Relaxed structures from a DFT study of NiSi (Pnma); MnP-type structure, axes b < a < c, in tension along [100]

They can include metastable forms, forms that only their symmetry keeps from distorting, and reference structures, such as a clean host or a free molecule. Many lattices were held, and may come from another functional.

The crystal (NiSi), relaxed in r2SCAN with its tensile strain held at 1% and its other strains free:
{"group": "Pnma", "cell": {"a": 5.161, "b": 3.318, "c": 5.572}, "sites": [["Ni", "4c", 0.0071, 0.25, 0.1886], ["Si", "4c", 0.1791, 0.25, 0.5819]]}

The crystal (NiSi), relaxed in r2SCAN with its tensile strain held at 2.5% and its other strains free:
{"group": "Pnma", "cell": {"a": 5.237, "b": 3.271, "c": 5.587}, "sites": [["Ni", "4c", 0.0063, 0.25, 0.3116], ["Si", "4c", 0.1797, 0.25, 0.9208]]}

The crystal (NiSi), relaxed in r2SCAN with its tensile strain held at 5% and its other strains free:
{"group": "Pnma", "cell": {"a": 5.365, "b": 3.162, "c": 5.653}, "sites": [["Ni", "4c", 0.0055, 0.25, 0.3118], ["Si", "4c", 0.1807, 0.25, 0.9267]]}

The crystal (NiSi), relaxed in r2SCAN with its tensile strain held at 7.5% and its other strains free:
{"group": "Pnma", "cell": {"a": 5.493, "b": 3.052, "c": 5.71}, "sites": [["Ni", "4c", 0.0049, 0.25, 0.812], ["Si", "4c", 0.1815, 0.25, 0.4318]]}

The crystal (NiSi), relaxed in r2SCAN with its tensile strain held at 10% and its other strains free:
{"group": "Pnma", "cell": {"a": 5.62, "b": 2.956, "c": 5.742}, "sites": [["Ni", "4c", 0.0054, 0.25, 0.1875], ["Si", "4c", 0.182, 0.25, 0.5644]]}

The crystal (NiSi), relaxed in r2SCAN with its tensile strain held at 12.5% and its other strains free:
{"group": "Pnma", "cell": {"a": 5.748, "b": 2.887, "c": 5.751}, "sites": [["Ni", "4c", 0.0058, 0.25, 0.8126], ["Si", "4c", 0.1826, 0.25, 0.4381]]}

The crystal (NiSi), relaxed in r2SCAN with its tensile strain held at 15% and its other strains free:
{"group": "Pnma", "cell": {"a": 5.876, "b": 2.834, "c": 5.745}, "sites": [["Ni", "4c", 0.0064, 0.25, 0.1876], ["Si", "4c", 0.1834, 0.25, 0.5604]]}

The crystal (NiSi), relaxed in r2SCAN with its tensile strain held at 17.5% and its other strains free:
{"group": "Pnma", "cell": {"a": 6.004, "b": 2.791, "c": 5.732}, "sites": [["Ni", "4c", 0.008, 0.25, 0.3121], ["Si", "4c", 0.1842, 0.25, 0.9405]]}

The crystal (NiSi), relaxed in r2SCAN with its tensile strain held at 20% and its other strains free:
{"group": "Pnma", "cell": {"a": 6.131, "b": 2.749, "c": 5.717}, "sites": [["Ni", "4c", 0.0098, 0.25, 0.3115], ["Si", "4c", 0.1851, 0.25, 0.9409]]}

The crystal (NiSi), relaxed in r2SCAN with its tensile strain held at 22.5% and its other strains free:
{"group": "Pnma", "cell": {"a": 6.259, "b": 2.715, "c": 5.696}, "sites": [["Ni", "4c", 0.0123, 0.25, 0.1891], ["Si", "4c", 0.1861, 0.25, 0.5595]]}

The crystal (NiSi), relaxed in r2SCAN with its tensile strain held at 27.5% and its other strains free:
{"group": "Pnma", "cell": {"a": 6.515, "b": 2.638, "c": 5.659}, "sites": [["Ni", "4c", 0.021, 0.25, 0.1908], ["Si", "4c", 0.188, 0.25, 0.5627]]}

The crystal (NiSi), relaxed in r2SCAN with its tensile strain held at 26.25% and its other strains free:
{"group": "Pnma", "cell": {"a": 6.451, "b": 2.659, "c": 5.669}, "sites": [["Ni", "4c", 0.0183, 0.25, 0.1903], ["Si", "4c", 0.1874, 0.25, 0.5616]]}

The crystal (NiSi), relaxed in r2SCAN with its tensile strain held at 25% and its other strains free:
{"group": "Pnma", "cell": {"a": 6.387, "b": 2.679, "c": 5.678}, "sites": [["Ni", "4c", 0.0155, 0.25, 0.3101], ["Si", "4c", 0.187, 0.25, 0.9394]]}

The crystal (NiSi), relaxed in r2SCAN with its tensile strain held at 3.75% and its other strains free:
{"group": "Pnma", "cell": {"a": 5.301, "b": 3.237, "c": 5.592}, "sites": [["Ni", "4c", 0.0059, 0.25, 0.3121], ["Si", "4c", 0.1801, 0.25, 0.9226]]}

The crystal (NiSi), relaxed in r2SCAN with its tensile strain held at 4.37% and its other strains free:
{"group": "Pnma", "cell": {"a": 5.333, "b": 3.194, "c": 5.629}, "sites": [["Ni", "4c", 0.0057, 0.25, 0.3119], ["Si", "4c", 0.1804, 0.25, 0.925]]}

The crystal (NiSi), relaxed in r2SCAN with its tensile strain held at 3.12% and its other strains free:
{"group": "Pnma", "cell": {"a": 5.269, "b": 3.255, "c": 5.59}, "sites": [["Ni", "4c", 0.006, 0.75, 0.1882], ["Si", "4c", 0.1799, 0.75, 0.5783]]}

The crystal (NiSi), relaxed in r2SCAN with its tensile strain held at 4.06% and its other strains free:
{"group": "Pnma", "cell": {"a": 5.317, "b": 3.222, "c": 5.603}, "sites": [["Ni", "4c", 0.0059, 0.25, 0.8121], ["Si", "4c", 0.1801, 0.25, 0.4235]]}

The crystal (NiSi), relaxed in PBEsol with its tensile strain held at 1% and its other strains free:
{"group": "Pnma", "cell": {"a": 5.156, "b": 3.33, "c": 5.528}, "sites": [["Ni", "4c", 0.0089, 0.25, 0.187], ["Si", "4c", 0.1793, 0.25, 0.5849]]}

The crystal (NiSi), relaxed in PBEsol with its tensile strain held at 2.5% and its other strains free:
{"group": "Pnma", "cell": {"a": 5.232, "b": 3.28, "c": 5.548}, "sites": [["Ni", "4c", 0.0081, 0.25, 0.3131], ["Si", "4c", 0.18, 0.25, 0.9182]]}

The crystal (NiSi), relaxed in PBEsol with its tensile strain held at 5% and its other strains free:
{"group": "Pnma", "cell": {"a": 5.36, "b": 3.165, "c": 5.621}, "sites": [["Ni", "4c", 0.0069, 0.25, 0.6869], ["Si", "4c", 0.1813, 0.25, 0.0751]]}

The crystal (NiSi), relaxed in PBEsol with its tensile strain held at 7.5% and its other strains free:
{"group": "Pnma", "cell": {"a": 5.487, "b": 3.047, "c": 5.688}, "sites": [["Ni", "4c", 0.0063, 0.25, 0.8131], ["Si", "4c", 0.1824, 0.25, 0.4308]]}

The crystal (NiSi), relaxed in PBEsol with its tensile strain held at 10% and its other strains free:
{"group": "Pnma", "cell": {"a": 5.615, "b": 2.944, "c": 5.728}, "sites": [["Ni", "4c", 0.0065, 0.25, 0.1867], ["Si", "4c", 0.1831, 0.25, 0.5646]]}

The crystal (NiSi), relaxed in PBEsol with its tensile strain held at 12.5% and its other strains free:
{"group": "Pnma", "cell": {"a": 5.743, "b": 2.88, "c": 5.732}, "sites": [["Ni", "4c", 0.0071, 0.25, 0.3133], ["Si", "4c", 0.1839, 0.25, 0.9378]]}

The crystal (NiSi), relaxed in PBEsol with its tensile strain held at 15% and its other strains free:
{"group": "Pnma", "cell": {"a": 5.87, "b": 2.826, "c": 5.727}, "sites": [["Ni", "4c", 0.0077, 0.25, 0.1869], ["Si", "4c", 0.185, 0.25, 0.5605]]}

The crystal (NiSi), relaxed in PBEsol with its tensile strain held at 17.5% and its other strains free:
{"group": "Pnma", "cell": {"a": 5.998, "b": 2.783, "c": 5.712}, "sites": [["Ni", "4c", 0.0085, 0.75, 0.3127], ["Si", "4c", 0.186, 0.75, 0.9404]]}

The crystal (NiSi), relaxed in PBEsol with its tensile strain held at 20% and its other strains free:
{"group": "Pnma", "cell": {"a": 6.126, "b": 2.744, "c": 5.696}, "sites": [["Ni", "4c", 0.0097, 0.25, 0.3121], ["Si", "4c", 0.1873, 0.25, 0.9409]]}

The crystal (NiSi), relaxed in PBEsol with its tensile strain held at 22.5% and its other strains free:
{"group": "Pnma", "cell": {"a": 6.253, "b": 2.712, "c": 5.673}, "sites": [["Ni", "4c", 0.0114, 0.25, 0.3117], ["Si", "4c", 0.1885, 0.25, 0.9407]]}

The crystal (NiSi), relaxed in PBEsol with its tensile strain held at 27.5% and its other strains free:
{"group": "Pnma", "cell": {"a": 6.508, "b": 2.636, "c": 5.626}, "sites": [["Ni", "4c", 0.0163, 0.25, 0.3097], ["Si", "4c", 0.1928, 0.25, 0.939]]}

The crystal (NiSi), relaxed in PBEsol with its tensile strain held at 26.25% and its other strains free:
{"group": "Pnma", "cell": {"a": 6.445, "b": 2.656, "c": 5.639}, "sites": [["Ni", "4c", 0.0149, 0.75, 0.3103], ["Si", "4c", 0.1915, 0.75, 0.9396]]}

The crystal (NiSi), relaxed in PBEsol with its tensile strain held at 25% and its other strains free:
{"group": "Pnma", "cell": {"a": 6.381, "b": 2.677, "c": 5.652}, "sites": [["Ni", "4c", 0.0136, 0.25, 0.3108], ["Si", "4c", 0.1902, 0.25, 0.9401]]}

The crystal (NiSi), relaxed in PBEsol with its tensile strain held at 8.75% and its other strains free:
{"group": "Pnma", "cell": {"a": 5.551, "b": 2.994, "c": 5.71}, "sites": [["Ni", "4c", 0.0063, 0.25, 0.6868], ["Si", "4c", 0.1828, 0.25, 0.0667]]}

The crystal (NiSi), relaxed in PBEsol with its tensile strain held at 9.38% and its other strains free:
{"group": "Pnma", "cell": {"a": 5.583, "b": 2.968, "c": 5.72}, "sites": [["Ni", "4c", 0.0065, 0.25, 0.8133], ["Si", "4c", 0.1829, 0.25, 0.4343]]}

The crystal (NiSi), relaxed in PBEsol with its tensile strain held at 8.12% and its other strains free:
{"group": "Pnma", "cell": {"a": 5.519, "b": 3.021, "c": 5.699}, "sites": [["Ni", "4c", 0.0064, 0.25, 0.3132], ["Si", "4c", 0.1826, 0.25, 0.932]]}

The crystal (NiSi), relaxed in PBEsol with its tensile strain held at 3.12% and its other strains free:
{"group": "Pnma", "cell": {"a": 5.264, "b": 3.262, "c": 5.552}, "sites": [["Ni", "4c", 0.0079, 0.25, 0.6867], ["Si", "4c", 0.1803, 0.25, 0.0808]]}

The crystal (NiSi), relaxed in PBEsol with its tensile strain held at 4.37% and its other strains free:
{"group": "Pnma", "cell": {"a": 5.328, "b": 3.208, "c": 5.582}, "sites": [["Ni", "4c", 0.0073, 0.25, 0.3133], ["Si", "4c", 0.1809, 0.25, 0.9224]]}

The crystal (NiSi), relaxed in PBEsol with its tensile strain held at 3.75% and its other strains free:
{"group": "Pnma", "cell": {"a": 5.296, "b": 3.243, "c": 5.556}, "sites": [["Ni", "4c", 0.0077, 0.25, 0.8135], ["Si", "4c", 0.1805, 0.25, 0.4203]]}

The crystal (NiSi), relaxed in RPBE with its tensile strain held at 1% and its other strains free:
{"group": "Pnma", "cell": {"a": 5.267, "b": 3.343, "c": 5.679}, "sites": [["Ni", "4c", 0.0072, 0.25, 0.6885], ["Si", "4c", 0.179, 0.25, 0.0806]]}

The crystal (NiSi), relaxed in RPBE with its tensile strain held at 2.5% and its other strains free:
{"group": "Pnma", "cell": {"a": 5.345, "b": 3.299, "c": 5.689}, "sites": [["Ni", "4c", 0.0066, 0.25, 0.6882], ["Si", "4c", 0.1796, 0.25, 0.0781]]}

The crystal (NiSi), relaxed in RPBE with its tensile strain held at 5% and its other strains free:
{"group": "Pnma", "cell": {"a": 5.475, "b": 3.17, "c": 5.778}, "sites": [["Ni", "4c", 0.0055, 0.25, 0.8115], ["Si", "4c", 0.1809, 0.25, 0.4289]]}

The crystal (NiSi), relaxed in RPBE with its tensile strain held at 7.5% and its other strains free:
{"group": "Pnma", "cell": {"a": 5.606, "b": 3.071, "c": 5.817}, "sites": [["Ni", "4c", 0.0053, 0.75, 0.6883], ["Si", "4c", 0.1817, 0.75, 0.0667]]}

The crystal (NiSi), relaxed in RPBE with its tensile strain held at 3.75% and its other strains free:
{"group": "Pnma", "cell": {"a": 5.41, "b": 3.223, "c": 5.749}, "sites": [["Ni", "4c", 0.0059, 0.25, 0.6884], ["Si", "4c", 0.1804, 0.25, 0.0739]]}

The crystal (NiSi), relaxed in RPBE with its tensile strain held at 1.75% and its other strains free:
{"group": "Pnma", "cell": {"a": 5.306, "b": 3.322, "c": 5.684}, "sites": [["Ni", "4c", 0.0069, 0.25, 0.1884], ["Si", "4c", 0.1793, 0.25, 0.5794]]}

The crystal (NiSi), relaxed in RPBE with its tensile strain held at 2.13% and its other strains free:
{"group": "Pnma", "cell": {"a": 5.326, "b": 3.311, "c": 5.686}, "sites": [["Ni", "4c", 0.0067, 0.25, 0.1883], ["Si", "4c", 0.1795, 0.25, 0.5787]]}

The crystal (NiSi), relaxed in RPBE with its tensile strain held at 3.12% and its other strains free:
{"group": "Pnma", "cell": {"a": 5.377, "b": 3.266, "c": 5.713}, "sites": [["Ni", "4c", 0.0063, 0.25, 0.1883], ["Si", "4c", 0.18, 0.25, 0.5762]]}

The crystal (NiSi), relaxed in RPBE with its tensile strain held at 3.43% and its other strains free:
{"group": "Pnma", "cell": {"a": 5.393, "b": 3.242, "c": 5.735}, "sites": [["Ni", "4c", 0.0061, 0.25, 0.6884], ["Si", "4c", 0.1802, 0.25, 0.0748]]}

The crystal (NiSi), relaxed in RPBE with its tensile strain held at 2.81% and its other strains free:
{"group": "Pnma", "cell": {"a": 5.361, "b": 3.286, "c": 5.697}, "sites": [["Ni", "4c", 0.0065, 0.25, 0.1882], ["Si", "4c", 0.1798, 0.25, 0.5773]]}
